Relaxed structures from a DFT study of B2H6 adsorbed on bare α-quartz SiO2(0001), closed by siloxane bridges

They can include metastable forms and reference structures, such as a clean host or a free molecule. Learned potentials proposed many of the starting structures, and made any amorphous part.

A slab (B2H20O77Si35), relaxed in r2SCAN+rVV10 with the first 56 atoms held:
134
Lattice="12.8783 0 0 -6.4392 11.153 0 0 0 29" pbc="T T F"
O 4.898 0.035 5
H 0.004 0.703 5.009
O 0.299 1.628 5
H 8.283 2.296 5.009
O 8.578 3.221 5
H 3.683 3.89 5.009
O 3.978 4.815 5
H -0.916 5.483 5.009
O -0.621 6.408 5
H 7.363 7.076 5.009
O 7.658 8.001 5
H 2.764 8.669 5.009
O 3.058 9.595 5
H -1.836 10.263 5.009
H 6.634 0.006 5.192
H 2.035 1.599 5.192
H 10.314 3.192 5.192
H 5.714 4.786 5.192
H 1.115 6.379 5.192
H -3.485 7.972 5.192
H 4.794 9.565 5.192
O 7.541 0.274 5.441
O 2.942 1.867 5.441
O -1.658 3.46 5.441
O 6.621 5.053 5.441
O 2.022 6.647 5.441
O -2.578 8.24 5.441
O 5.701 9.833 5.441
Si 4.106 0.968 6.098
Si -0.493 2.562 6.098
Si 7.786 4.155 6.098
Si 3.187 5.748 6.098
Si -1.413 7.341 6.098
Si 6.866 8.935 6.098
Si 2.267 10.528 6.098
O 9.677 0.513 6.697
O 5.077 2.107 6.697
O 0.478 3.7 6.697
O 8.757 5.293 6.697
O 4.157 6.887 6.697
O -0.442 8.48 6.697
O -5.042 10.073 6.697
O -0.869 1.538 7.291
O 7.41 3.131 7.291
O 2.81 4.724 7.291
O -1.789 6.317 7.291
O 6.49 7.911 7.291
O 1.891 9.504 7.291
O -2.709 11.097 7.291
Si 10.744 0.739 7.89
Si 6.144 2.333 7.89
Si 1.545 3.926 7.89
Si -3.054 5.519 7.89
Si 5.224 7.113 7.89
Si 0.625 8.706 7.89
Si -3.974 10.299 7.89
O 6.544 0.881 8.458
O 1.944 2.473 8.458
O 10.224 4.067 8.457
O 5.622 5.66 8.456
O 1.026 7.254 8.456
O -3.575 8.845 8.455
O 4.705 10.44 8.458
O 10.153 1.574 9.133
O 5.552 3.168 9.133
O 0.956 4.761 9.134
O -3.643 6.354 9.135
O 4.635 7.948 9.134
O 0.035 9.541 9.134
O -4.564 11.133 9.134
Si 1.862 1.481 9.719
Si 10.141 3.074 9.718
Si 5.539 4.668 9.717
Si 0.945 6.262 9.717
Si -3.657 7.855 9.717
Si 4.622 9.448 9.719
Si 0.023 11.041 9.719
O 7.706 0.243 10.689
O 0.55 1.585 10.669
O 3.105 1.835 10.69
O 8.829 3.18 10.667
O -1.494 3.427 10.689
O 4.227 4.773 10.668
O 6.783 5.023 10.687
O -0.369 6.367 10.665
O 2.186 6.617 10.689
O 7.91 7.96 10.668
O -2.414 8.215 10.686
O 3.311 9.553 10.669
O 5.866 9.801 10.69
O -1.289 11.146 10.669
Si 7.833 0.318 12.305
Si 0.507 1.431 12.294
Si 3.232 1.911 12.305
Si 8.786 3.026 12.292
Si -1.367 3.503 12.304
Si 4.185 4.62 12.293
Si 6.908 5.094 12.302
Si -0.409 6.21 12.289
Si 2.312 6.693 12.305
Si 7.866 7.804 12.292
Si -2.286 8.287 12.3
Si 3.268 9.4 12.294
Si 5.993 9.876 12.305
Si -1.331 10.993 12.295
O 8.865 1.475 12.707
O 4.262 3.069 12.708
O -0.334 4.66 12.704
O 7.946 6.249 12.7
O 3.344 7.848 12.708
O -1.255 9.441 12.708
O -5.854 11.033 12.708
O 7.436 3.678 12.85
O -1.762 6.864 12.843
O 3.761 0.495 12.855
O 6.379 0.598 12.935
O -0.84 2.087 12.856
O 1.778 2.19 12.935
O 10.056 3.788 12.932
O 2.839 5.276 12.855
O 5.457 5.379 12.933
O 0.857 6.972 12.933
O 6.521 8.459 12.854
O -3.739 8.554 12.938
O 1.922 10.055 12.855
O 4.539 10.156 12.935
H -3.295 6.078 14.784
H 8.323 4.726 15.615
H -1.68 5.251 15.689
B 8.714 5.843 15.736
B -2.446 6.157 15.781
H 7.962 6.761 15.823
H -2.074 7.279 15.904
H -3.311 5.882 16.736

A slab (B2H20O77Si35), relaxed in r2SCAN+rVV10 with the first 56 atoms held:
134
Lattice="12.8783 0 0 -6.4392 11.153 0 0 0 29" pbc="T T F"
O 4.898 0.035 5
H 0.004 0.703 5.009
O 0.299 1.628 5
H 8.283 2.296 5.009
O 8.578 3.221 5
H 3.683 3.89 5.009
O 3.978 4.815 5
H -0.916 5.483 5.009
O -0.621 6.408 5
H 7.363 7.076 5.009
O 7.658 8.001 5
H 2.764 8.669 5.009
O 3.058 9.595 5
H -1.836 10.263 5.009
H 6.634 0.006 5.192
H 2.035 1.599 5.192
H 10.314 3.192 5.192
H 5.714 4.786 5.192
H 1.115 6.379 5.192
H -3.485 7.972 5.192
H 4.794 9.565 5.192
O 7.541 0.274 5.441
O 2.942 1.867 5.441
O -1.658 3.46 5.441
O 6.621 5.053 5.441
O 2.022 6.647 5.441
O -2.578 8.24 5.441
O 5.701 9.833 5.441
Si 4.106 0.968 6.098
Si -0.493 2.562 6.098
Si 7.786 4.155 6.098
Si 3.187 5.748 6.098
Si -1.413 7.341 6.098
Si 6.866 8.935 6.098
Si 2.267 10.528 6.098
O 9.677 0.513 6.697
O 5.077 2.107 6.697
O 0.478 3.7 6.697
O 8.757 5.293 6.697
O 4.157 6.887 6.697
O -0.442 8.48 6.697
O -5.042 10.073 6.697
O -0.869 1.538 7.291
O 7.41 3.131 7.291
O 2.81 4.724 7.291
O -1.789 6.317 7.291
O 6.49 7.911 7.291
O 1.891 9.504 7.291
O -2.709 11.097 7.291
Si 10.744 0.739 7.89
Si 6.144 2.333 7.89
Si 1.545 3.926 7.89
Si -3.054 5.519 7.89
Si 5.224 7.113 7.89
Si 0.625 8.706 7.89
Si -3.974 10.299 7.89
O 6.545 0.881 8.456
O 1.945 2.473 8.454
O 10.224 4.067 8.457
O 5.624 5.66 8.457
O 1.024 7.253 8.458
O -3.573 8.847 8.456
O 4.703 10.439 8.456
O 10.154 1.574 9.134
O 5.554 3.168 9.134
O 0.955 4.761 9.134
O -3.644 6.354 9.133
O 4.632 7.947 9.133
O 0.035 9.541 9.134
O -4.564 11.134 9.134
Si 1.862 1.482 9.717
Si 10.141 3.074 9.719
Si 5.542 4.668 9.719
Si 0.942 6.261 9.72
Si -3.656 7.854 9.718
Si 4.619 9.447 9.718
Si 0.024 11.041 9.717
O 7.705 0.244 10.69
O 0.551 1.589 10.666
O 3.106 1.84 10.686
O 8.829 3.18 10.668
O -1.494 3.429 10.69
O 4.23 4.773 10.669
O 6.786 5.024 10.689
O -0.371 6.365 10.669
O 2.185 6.616 10.69
O 7.909 7.96 10.666
O -2.414 8.209 10.69
O 3.308 9.553 10.668
O 5.863 9.803 10.686
O -1.29 11.146 10.666
Si 7.831 0.32 12.305
Si 0.507 1.433 12.291
Si 3.233 1.914 12.3
Si 8.787 3.027 12.294
Si -1.367 3.504 12.305
Si 4.188 4.621 12.294
Si 6.913 5.099 12.304
Si -0.413 6.212 12.294
Si 2.311 6.692 12.305
Si 7.865 7.806 12.29
Si -2.288 8.284 12.305
Si 3.266 9.401 12.294
Si 5.989 9.875 12.302
Si -1.331 10.992 12.29
O 8.862 1.476 12.708
O 4.264 3.069 12.708
O -0.336 4.66 12.709
O 7.945 6.255 12.705
O 3.342 7.85 12.708
O -1.258 9.442 12.708
O -5.85 11.031 12.697
O 3.757 0.492 12.846
O 6.516 8.458 12.848
O 6.375 0.6 12.933
O -0.839 2.086 12.854
O 1.779 2.186 12.935
O 7.44 3.682 12.854
O 10.057 3.784 12.935
O 2.841 5.276 12.855
O 5.459 5.379 12.934
O -1.761 6.868 12.856
O 0.857 6.971 12.935
O -3.744 8.569 12.932
O 1.919 10.056 12.855
O 4.538 10.16 12.933
H -4.178 10.79 14.772
H 7.182 9.694 15.553
H 0.724 0.614 15.699
B -5.128 10.733 15.673
H -2.777 9.739 15.792
B -3.388 10.759 15.819
H 3.592 0.658 15.943
H -4.338 10.659 16.723

A slab (B2H20O77Si35), relaxed in r2SCAN+rVV10 with the first 56 atoms held:
134
Lattice="12.8783 0 0 -6.4392 11.153 0 0 0 29" pbc="T T F"
O 4.898 0.035 5
H 0.004 0.703 5.009
O 0.299 1.628 5
H 8.283 2.296 5.009
O 8.578 3.221 5
H 3.683 3.89 5.009
O 3.978 4.815 5
H -0.916 5.483 5.009
O -0.621 6.408 5
H 7.363 7.076 5.009
O 7.658 8.001 5
H 2.764 8.669 5.009
O 3.058 9.595 5
H -1.836 10.263 5.009
H 6.634 0.006 5.192
H 2.035 1.599 5.192
H 10.314 3.192 5.192
H 5.714 4.786 5.192
H 1.115 6.379 5.192
H -3.485 7.972 5.192
H 4.794 9.565 5.192
O 7.541 0.274 5.441
O 2.942 1.867 5.441
O -1.658 3.46 5.441
O 6.621 5.053 5.441
O 2.022 6.647 5.441
O -2.578 8.24 5.441
O 5.701 9.833 5.441
Si 4.106 0.968 6.098
Si -0.493 2.562 6.098
Si 7.786 4.155 6.098
Si 3.187 5.748 6.098
Si -1.413 7.341 6.098
Si 6.866 8.935 6.098
Si 2.267 10.528 6.098
O 9.677 0.513 6.697
O 5.077 2.107 6.697
O 0.478 3.7 6.697
O 8.757 5.293 6.697
O 4.157 6.887 6.697
O -0.442 8.48 6.697
O -5.042 10.073 6.697
O -0.869 1.538 7.291
O 7.41 3.131 7.291
O 2.81 4.724 7.291
O -1.789 6.317 7.291
O 6.49 7.911 7.291
O 1.891 9.504 7.291
O -2.709 11.097 7.291
Si 10.744 0.739 7.89
Si 6.144 2.333 7.89
Si 1.545 3.926 7.89
Si -3.054 5.519 7.89
Si 5.224 7.113 7.89
Si 0.625 8.706 7.89
Si -3.974 10.299 7.89
O 6.543 0.881 8.458
O 1.944 2.474 8.458
O 10.223 4.067 8.457
O 5.624 5.661 8.457
O 1.027 7.253 8.454
O -3.575 8.847 8.457
O 4.705 10.441 8.459
O 10.15 1.574 9.132
O 5.554 3.168 9.134
O 0.955 4.761 9.134
O -3.644 6.354 9.134
O 4.635 7.948 9.134
O 0.036 9.541 9.134
O -4.566 11.134 9.133
Si 1.862 1.48 9.718
Si 10.139 3.073 9.718
Si 5.542 4.669 9.719
Si 0.943 6.262 9.716
Si -3.657 7.854 9.719
Si 4.623 9.448 9.72
Si 0.023 11.041 9.72
O 7.706 0.242 10.69
O 0.551 1.585 10.669
O 3.107 1.833 10.687
O 8.827 3.18 10.668
O -1.495 3.424 10.688
O 4.229 4.773 10.667
O 6.784 5.024 10.69
O -0.371 6.37 10.664
O 2.185 6.618 10.688
O 7.909 7.959 10.669
O -2.414 8.211 10.689
O 3.311 9.552 10.67
O 5.866 9.804 10.691
O -1.289 11.144 10.67
Si 7.833 0.318 12.305
Si 0.508 1.433 12.294
Si 3.236 1.909 12.301
Si 8.786 3.027 12.293
Si -1.369 3.504 12.303
Si 4.187 4.619 12.292
Si 6.91 5.099 12.306
Si -0.414 6.215 12.288
Si 2.311 6.692 12.303
Si 7.866 7.806 12.294
Si -2.288 8.284 12.305
Si 3.268 9.399 12.296
Si 5.992 9.878 12.306
Si -1.331 10.991 12.295
O 8.863 1.476 12.707
O 4.265 3.067 12.706
O -0.332 4.661 12.696
O 7.941 6.255 12.709
O 3.344 7.846 12.709
O -1.256 9.439 12.71
O -5.854 11.035 12.71
O 2.834 5.27 12.847
O 3.761 0.494 12.855
O 6.379 0.597 12.935
O -0.834 2.093 12.859
O 1.781 2.194 12.929
O 7.439 3.682 12.855
O 10.057 3.787 12.933
O 5.455 5.379 12.934
O -1.761 6.866 12.852
O 0.856 6.971 12.931
O 6.52 8.462 12.856
O -3.742 8.564 12.935
O 1.922 10.055 12.856
O 4.538 10.157 12.936
H 1.277 4.04 14.806
H 1.801 5.785 15.722
B 0.575 3.552 15.802
H -0.516 4.027 15.772
H 3.056 4.131 15.794
B 1.967 4.608 15.766
H 0.742 2.375 15.85
H 1.263 4.119 16.767

A slab (B2H20O77Si35), relaxed in r2SCAN+rVV10 with the first 56 atoms held:
134
Lattice="12.8783 0 0 -6.4392 11.153 0 0 0 29" pbc="T T F"
O 4.898 0.035 5
H 0.004 0.703 5.009
O 0.299 1.628 5
H 8.283 2.296 5.009
O 8.578 3.221 5
H 3.683 3.89 5.009
O 3.978 4.815 5
H -0.916 5.483 5.009
O -0.621 6.408 5
H 7.363 7.076 5.009
O 7.658 8.001 5
H 2.764 8.669 5.009
O 3.058 9.595 5
H -1.836 10.263 5.009
H 6.634 0.006 5.192
H 2.035 1.599 5.192
H 10.314 3.192 5.192
H 5.714 4.786 5.192
H 1.115 6.379 5.192
H -3.485 7.972 5.192
H 4.794 9.565 5.192
O 7.541 0.274 5.441
O 2.942 1.867 5.441
O -1.658 3.46 5.441
O 6.621 5.053 5.441
O 2.022 6.647 5.441
O -2.578 8.24 5.441
O 5.701 9.833 5.441
Si 4.106 0.968 6.098
Si -0.493 2.562 6.098
Si 7.786 4.155 6.098
Si 3.187 5.748 6.098
Si -1.413 7.341 6.098
Si 6.866 8.935 6.098
Si 2.267 10.528 6.098
O 9.677 0.513 6.697
O 5.077 2.107 6.697
O 0.478 3.7 6.697
O 8.757 5.293 6.697
O 4.157 6.887 6.697
O -0.442 8.48 6.697
O -5.042 10.073 6.697
O -0.869 1.538 7.291
O 7.41 3.131 7.291
O 2.81 4.724 7.291
O -1.789 6.317 7.291
O 6.49 7.911 7.291
O 1.891 9.504 7.291
O -2.709 11.097 7.291
Si 10.744 0.739 7.89
Si 6.144 2.333 7.89
Si 1.545 3.926 7.89
Si -3.054 5.519 7.89
Si 5.224 7.113 7.89
Si 0.625 8.706 7.89
Si -3.974 10.299 7.89
O 6.543 0.88 8.458
O 1.945 2.474 8.457
O 10.222 4.066 8.456
O 5.625 5.66 8.455
O 1.024 7.253 8.454
O -3.574 8.847 8.457
O 4.705 10.44 8.457
O 10.152 1.573 9.133
O 5.555 3.168 9.134
O 0.956 4.761 9.135
O -3.644 6.354 9.134
O 4.634 7.947 9.134
O 0.035 9.54 9.134
O -4.565 11.134 9.133
Si 1.862 1.481 9.718
Si 10.138 3.074 9.718
Si 5.543 4.669 9.717
Si 0.942 6.262 9.717
Si -3.657 7.854 9.719
Si 4.622 9.448 9.719
Si 0.021 11.041 9.719
O 7.704 0.242 10.69
O 0.549 1.587 10.667
O 3.105 1.835 10.689
O 8.826 3.179 10.668
O -1.496 3.43 10.687
O 4.229 4.774 10.665
O 6.785 5.024 10.689
O -0.37 6.368 10.668
O 2.185 6.623 10.686
O 7.909 7.959 10.669
O -2.414 8.209 10.69
O 3.31 9.553 10.669
O 5.866 9.803 10.69
O -1.291 11.145 10.669
Si 7.83 0.318 12.305
Si 0.506 1.433 12.292
Si 3.231 1.911 12.305
Si 8.784 3.027 12.293
Si -1.371 3.502 12.302
Si 4.189 4.618 12.289
Si 6.91 5.099 12.304
Si -0.414 6.213 12.292
Si 2.312 6.694 12.301
Si 7.866 7.806 12.294
Si -2.288 8.284 12.305
Si 3.268 9.401 12.295
Si 5.992 9.879 12.305
Si -1.334 10.992 12.294
O 8.861 1.476 12.708
O 4.263 3.068 12.705
O -0.334 4.658 12.7
O 7.942 6.255 12.708
O 3.344 7.848 12.709
O -1.257 9.441 12.708
O -5.853 11.035 12.707
O -0.844 2.085 12.849
O 2.836 5.272 12.843
O 3.758 0.495 12.855
O 6.376 0.597 12.935
O 1.776 2.196 12.932
O 7.437 3.682 12.854
O 10.055 3.786 12.932
O 5.455 5.38 12.932
O -1.76 6.866 12.854
O 0.859 6.964 12.937
O 6.519 8.462 12.855
O -3.741 8.564 12.935
O 1.92 10.055 12.855
O 4.539 10.159 12.935
H 1.312 4.471 14.771
H 0.01 3.16 15.601
H 2.907 3.627 15.693
B 0.431 4.266 15.718
B 2.154 4.545 15.774
H -0.297 5.204 15.797
H 2.542 5.662 15.893
H 1.278 4.289 16.724
